Relaxed structures from a DFT study of InP (F-43m); under a constant hydrostatic tension of 2 GPa, in tension along [100]

They can include metastable forms, forms that only their symmetry keeps from distorting, and reference structures, such as a clean host or a free molecule. Many lattices were held, and may come from another functional.

The crystal (InP), relaxed in r2SCAN with its tensile strain held at 1% and its other strains free, under a hydrostatic tension of 2 GPa:
{"group": "I-4m2", "cell": {"a": 4.207, "c": 6.028}, "sites": [["In", "2a", 0, 0, 0], ["P", "2d", 0, 0.5, 0.75]]}

The crystal (InP), relaxed in r2SCAN with its tensile strain held at 2.5% and its other strains free, under a hydrostatic tension of 2 GPa:
{"group": "I-4m2", "cell": {"a": 4.187, "c": 6.118}, "sites": [["In", "2a", 0, 0, 0], ["P", "2d", 0, 0.5, 0.75]]}

The crystal (InP), relaxed in r2SCAN with its tensile strain held at 5% and its other strains free, under a hydrostatic tension of 2 GPa:
{"group": "I-4m2", "cell": {"a": 4.156, "c": 6.267}, "sites": [["In", "2a", 0, 0, 0], ["P", "2d", 0, 0.5, 0.75]]}

The crystal (InP), relaxed in r2SCAN with its tensile strain held at 7.5% and its other strains free, under a hydrostatic tension of 2 GPa:
{"group": "I-4m2", "cell": {"a": 4.127, "c": 6.416}, "sites": [["In", "2a", 0, 0, 0], ["P", "2d", 0, 0.5, 0.75]]}

The crystal (InP), relaxed in r2SCAN with its tensile strain held at 10% and its other strains free, under a hydrostatic tension of 2 GPa:
{"group": "I-4m2", "cell": {"a": 4.103, "c": 6.565}, "sites": [["In", "2a", 0, 0, 0], ["P", "2d", 0, 0.5, 0.75]]}

The crystal (InP), relaxed in r2SCAN with its tensile strain held at 12.5% and its other strains free, under a hydrostatic tension of 2 GPa:
{"group": "I-4m2", "cell": {"a": 4.08, "c": 6.714}, "sites": [["In", "2a", 0, 0, 0], ["P", "2d", 0, 0.5, 0.75]]}

The crystal (InP), relaxed in r2SCAN with its tensile strain held at 15% and its other strains free, under a hydrostatic tension of 2 GPa:
{"group": "I-4m2", "cell": {"a": 4.062, "c": 6.864}, "sites": [["In", "2a", 0, 0, 0], ["P", "2d", 0, 0.5, 0.75]]}

The crystal (InP), relaxed in r2SCAN with its tensile strain held at 17.5% and its other strains free, under a hydrostatic tension of 2 GPa:
{"group": "I-4m2", "cell": {"a": 4.045, "c": 7.013}, "sites": [["In", "2a", 0, 0, 0], ["P", "2d", 0, 0.5, 0.75]]}

The crystal (InP), relaxed in r2SCAN with its tensile strain held at 20% and its other strains free, under a hydrostatic tension of 2 GPa:
{"group": "I-4m2", "cell": {"a": 4.032, "c": 7.162}, "sites": [["In", "2a", 0, 0, 0], ["P", "2d", 0, 0.5, 0.75]]}

The crystal (InP), relaxed in r2SCAN with its tensile strain held at 22.5% and its other strains free, under a hydrostatic tension of 2 GPa:
{"group": "I-4m2", "cell": {"a": 4.022, "c": 7.311}, "sites": [["In", "2a", 0, 0, 0], ["P", "2d", 0, 0.5, 0.75]]}

The crystal (InP), relaxed in r2SCAN with its tensile strain held at 25% and its other strains free, under a hydrostatic tension of 2 GPa:
{"group": "I-4m2", "cell": {"a": 4.013, "c": 7.46}, "sites": [["In", "2a", 0, 0, 0], ["P", "2d", 0, 0.5, 0.75]]}

The crystal (InP), relaxed in r2SCAN with its tensile strain held at 27.5% and its other strains free, under a hydrostatic tension of 2 GPa:
{"group": "I-4m2", "cell": {"a": 4.005, "c": 7.61}, "sites": [["In", "2a", 0, 0, 0], ["P", "2d", 0, 0.5, 0.75]]}

The crystal (InP), relaxed in r2SCAN with its tensile strain held at 30% and its other strains free, under a hydrostatic tension of 2 GPa:
{"group": "I-4m2", "cell": {"a": 3.995, "c": 7.759}, "sites": [["In", "2a", 0, 0, 0], ["P", "2d", 0, 0.5, 0.75]]}

The crystal (InP), relaxed in r2SCAN with its tensile strain held at 32.5% and its other strains free, under a hydrostatic tension of 2 GPa:
{"group": "I-4m2", "cell": {"a": 3.982, "c": 7.908}, "sites": [["In", "2a", 0, 0, 0], ["P", "2d", 0, 0.5, 0.75]]}

The crystal (InP), relaxed in r2SCAN with its tensile strain held at 37.5% and its other strains free, under a hydrostatic tension of 2 GPa:
{"group": "I-4m2", "cell": {"a": 3.946, "c": 8.207}, "sites": [["In", "2a", 0, 0, 0], ["P", "2d", 0, 0.5, 0.75]]}

The crystal (InP), relaxed in r2SCAN with its tensile strain held at 40% and its other strains free, under a hydrostatic tension of 2 GPa:
{"group": "I-4m2", "cell": {"a": 3.915, "c": 8.356}, "sites": [["In", "2a", 0, 0, 0], ["P", "2d", 0, 0.5, 0.75]]}

The crystal (InP), relaxed in r2SCAN with its tensile strain held at 35% and its other strains free, under a hydrostatic tension of 2 GPa:
{"group": "I-4m2", "cell": {"a": 3.964, "c": 8.057}, "sites": [["In", "2a", 0, 0, 0], ["P", "2d", 0, 0.5, 0.75]]}

The crystal (InP), relaxed in PBEsol with its tensile strain held at 1% and its other strains free, under a hydrostatic tension of 2 GPa:
{"group": "I-4m2", "cell": {"a": 4.188, "c": 6.002}, "sites": [["In", "2a", 0, 0, 0], ["P", "2d", 0, 0.5, 0.75]]}

The crystal (InP), relaxed in PBEsol with its tensile strain held at 2.5% and its other strains free, under a hydrostatic tension of 2 GPa:
{"group": "I-4m2", "cell": {"a": 4.168, "c": 6.091}, "sites": [["In", "2a", 0, 0, 0], ["P", "2d", 0, 0.5, 0.75]]}

The crystal (InP), relaxed in PBEsol with its tensile strain held at 5% and its other strains free, under a hydrostatic tension of 2 GPa:
{"group": "I-4m2", "cell": {"a": 4.137, "c": 6.24}, "sites": [["In", "2a", 0, 0, 0], ["P", "2d", 0, 0.5, 0.75]]}

The crystal (InP), relaxed in PBEsol with its tensile strain held at 7.5% and its other strains free, under a hydrostatic tension of 2 GPa:
{"group": "I-4m2", "cell": {"a": 4.108, "c": 6.388}, "sites": [["In", "2a", 0, 0, 0], ["P", "2d", 0, 0.5, 0.75]]}

The crystal (InP), relaxed in PBEsol with its tensile strain held at 10% and its other strains free, under a hydrostatic tension of 2 GPa:
{"group": "I-4m2", "cell": {"a": 4.082, "c": 6.537}, "sites": [["In", "2a", 0, 0, 0], ["P", "2d", 0, 0.5, 0.75]]}

The crystal (InP), relaxed in PBEsol with its tensile strain held at 12.5% and its other strains free, under a hydrostatic tension of 2 GPa:
{"group": "I-4m2", "cell": {"a": 4.059, "c": 6.685}, "sites": [["In", "2a", 0, 0, 0], ["P", "2d", 0, 0.5, 0.75]]}

The crystal (InP), relaxed in PBEsol with its tensile strain held at 15% and its other strains free, under a hydrostatic tension of 2 GPa:
{"group": "I-4m2", "cell": {"a": 4.039, "c": 6.834}, "sites": [["In", "2a", 0, 0, 0], ["P", "2d", 0, 0.5, 0.75]]}

The crystal (InP), relaxed in PBEsol with its tensile strain held at 17.5% and its other strains free, under a hydrostatic tension of 2 GPa:
{"group": "I-4m2", "cell": {"a": 4.022, "c": 6.982}, "sites": [["In", "2a", 0, 0, 0], ["P", "2d", 0, 0.5, 0.75]]}

The crystal (InP), relaxed in PBEsol with its tensile strain held at 20% and its other strains free, under a hydrostatic tension of 2 GPa:
{"group": "I-4m2", "cell": {"a": 4.007, "c": 7.131}, "sites": [["In", "2a", 0, 0, 0], ["P", "2d", 0, 0.5, 0.75]]}

The crystal (InP), relaxed in PBEsol with its tensile strain held at 22.5% and its other strains free, under a hydrostatic tension of 2 GPa:
{"group": "I-4m2", "cell": {"a": 3.993, "c": 7.279}, "sites": [["In", "2a", 0, 0, 0], ["P", "2d", 0, 0.5, 0.75]]}

The crystal (InP), relaxed in PBEsol with its tensile strain held at 25% and its other strains free, under a hydrostatic tension of 2 GPa:
{"group": "I-4m2", "cell": {"a": 3.979, "c": 7.428}, "sites": [["In", "2a", 0, 0, 0], ["P", "2d", 0, 0.5, 0.75]]}

The crystal (InP), relaxed in PBEsol with its tensile strain held at 27.5% and its other strains free, under a hydrostatic tension of 2 GPa:
{"group": "I-4m2", "cell": {"a": 3.963, "c": 7.577}, "sites": [["In", "2a", 0, 0, 0], ["P", "2d", 0, 0.5, 0.75]]}

The crystal (InP), relaxed in PBEsol with its tensile strain held at 30% and its other strains free, under a hydrostatic tension of 2 GPa:
{"group": "I-4m2", "cell": {"a": 3.943, "c": 7.725}, "sites": [["In", "2a", 0, 0, 0], ["P", "2d", 0, 0.5, 0.75]]}

The crystal (InP), relaxed in PBEsol with its tensile strain held at 35% and its other strains free, under a hydrostatic tension of 2 GPa:
{"group": "I-4m2", "cell": {"a": 3.896, "c": 8.022}, "sites": [["In", "2a", 0, 0, 0], ["P", "2d", 0, 0.5, 0.75]]}

The crystal (InP), relaxed in PBEsol with its tensile strain held at 37.5% and its other strains free, under a hydrostatic tension of 2 GPa:
{"group": "I-4m2", "cell": {"a": 3.838, "c": 8.171}, "sites": [["In", "2a", 0, 0, 0], ["P", "2d", 0, 0.5, 0.75]]}

The crystal (InP), relaxed in PBEsol with its tensile strain held at 32.5% and its other strains free, under a hydrostatic tension of 2 GPa:
{"group": "I-4m2", "cell": {"a": 3.92, "c": 7.874}, "sites": [["In", "2a", 0, 0, 0], ["P", "2d", 0, 0.5, 0.75]]}

The crystal (InP), relaxed in RPBE with its tensile strain held at 1% and its other strains free, under a hydrostatic tension of 2 GPa:
{"group": "I-4m2", "cell": {"a": 4.3, "c": 6.16}, "sites": [["In", "2a", 0, 0, 0], ["P", "2d", 0, 0.5, 0.75]]}

The crystal (InP), relaxed in RPBE with its tensile strain held at 2.5% and its other strains free, under a hydrostatic tension of 2 GPa:
{"group": "I-4m2", "cell": {"a": 4.282, "c": 6.252}, "sites": [["In", "2a", 0, 0, 0], ["P", "2d", 0, 0.5, 0.75]]}

The crystal (InP), relaxed in RPBE with its tensile strain held at 5% and its other strains free, under a hydrostatic tension of 2 GPa:
{"group": "I-4m2", "cell": {"a": 4.255, "c": 6.404}, "sites": [["In", "2a", 0, 0, 0], ["P", "2d", 0, 0.5, 0.75]]}

The crystal (InP), relaxed in RPBE with its tensile strain held at 7.5% and its other strains free, under a hydrostatic tension of 2 GPa:
{"group": "I-4m2", "cell": {"a": 4.23, "c": 6.557}, "sites": [["In", "2a", 0, 0, 0], ["P", "2d", 0, 0.5, 0.75]]}

The crystal (InP), relaxed in RPBE with its tensile strain held at 10% and its other strains free, under a hydrostatic tension of 2 GPa:
{"group": "I-4m2", "cell": {"a": 4.208, "c": 6.709}, "sites": [["In", "2a", 0, 0, 0], ["P", "2d", 0, 0.5, 0.75]]}

The crystal (InP), relaxed in RPBE with its tensile strain held at 12.5% and its other strains free, under a hydrostatic tension of 2 GPa:
{"group": "I-4m2", "cell": {"a": 4.19, "c": 6.862}, "sites": [["In", "2a", 0, 0, 0], ["P", "2d", 0, 0.5, 0.75]]}

The crystal (InP), relaxed in RPBE with its tensile strain held at 15% and its other strains free, under a hydrostatic tension of 2 GPa:
{"group": "I-4m2", "cell": {"a": 4.176, "c": 7.014}, "sites": [["In", "2a", 0, 0, 0], ["P", "2d", 0, 0.5, 0.75]]}

The crystal (InP), relaxed in RPBE with its tensile strain held at 17.5% and its other strains free, under a hydrostatic tension of 2 GPa:
{"group": "I-4m2", "cell": {"a": 4.164, "c": 7.167}, "sites": [["In", "2a", 0, 0, 0], ["P", "2d", 0, 0.5, 0.75]]}

The crystal (InP), relaxed in RPBE with its tensile strain held at 20% and its other strains free, under a hydrostatic tension of 2 GPa:
{"group": "I-4m2", "cell": {"a": 4.155, "c": 7.319}, "sites": [["In", "2a", 0, 0, 0], ["P", "2d", 0, 0.5, 0.75]]}

The crystal (InP), relaxed in RPBE with its tensile strain held at 22.5% and its other strains free, under a hydrostatic tension of 2 GPa:
{"group": "I-4m2", "cell": {"a": 4.15, "c": 7.472}, "sites": [["In", "2a", 0, 0, 0], ["P", "2d", 0, 0.5, 0.75]]}

The crystal (InP), relaxed in RPBE with its tensile strain held at 25% and its other strains free, under a hydrostatic tension of 2 GPa:
{"group": "I-4m2", "cell": {"a": 4.146, "c": 7.624}, "sites": [["In", "2a", 0, 0, 0], ["P", "2d", 0, 0.5, 0.75]]}

The crystal (InP), relaxed in RPBE with its tensile strain held at 27.5% and its other strains free, under a hydrostatic tension of 2 GPa:
{"group": "I-4m2", "cell": {"a": 4.142, "c": 7.777}, "sites": [["In", "2a", 0, 0, 0], ["P", "2d", 0, 0.5, 0.75]]}

The crystal (InP), relaxed in RPBE with its tensile strain held at 30% and its other strains free, under a hydrostatic tension of 2 GPa:
{"group": "I-4m2", "cell": {"a": 4.137, "c": 7.929}, "sites": [["In", "2a", 0, 0, 0], ["P", "2d", 0, 0.5, 0.75]]}

The crystal (InP), relaxed in RPBE with its tensile strain held at 32.5% and its other strains free, under a hydrostatic tension of 2 GPa:
{"group": "I-4m2", "cell": {"a": 4.129, "c": 8.081}, "sites": [["In", "2a", 0, 0, 0], ["P", "2d", 0, 0.5, 0.75]]}

The crystal (InP), relaxed in RPBE with its tensile strain held at 37.5% and its other strains free, under a hydrostatic tension of 2 GPa:
{"group": "I-4m2", "cell": {"a": 4.106, "c": 8.386}, "sites": [["In", "2a", 0, 0, 0], ["P", "2d", 0, 0.5, 0.75]]}

The crystal (InP), relaxed in RPBE with its tensile strain held at 40% and its other strains free, under a hydrostatic tension of 2 GPa:
{"group": "I-4m2", "cell": {"a": 4.091, "c": 8.539}, "sites": [["In", "2a", 0, 0, 0], ["P", "2d", 0, 0.5, 0.75]]}

The crystal (InP), relaxed in RPBE with its tensile strain held at 35% and its other strains free, under a hydrostatic tension of 2 GPa:
{"group": "I-4m2", "cell": {"a": 4.118, "c": 8.234}, "sites": [["In", "2a", 0, 0, 0], ["P", "2d", 0, 0.5, 0.75]]}
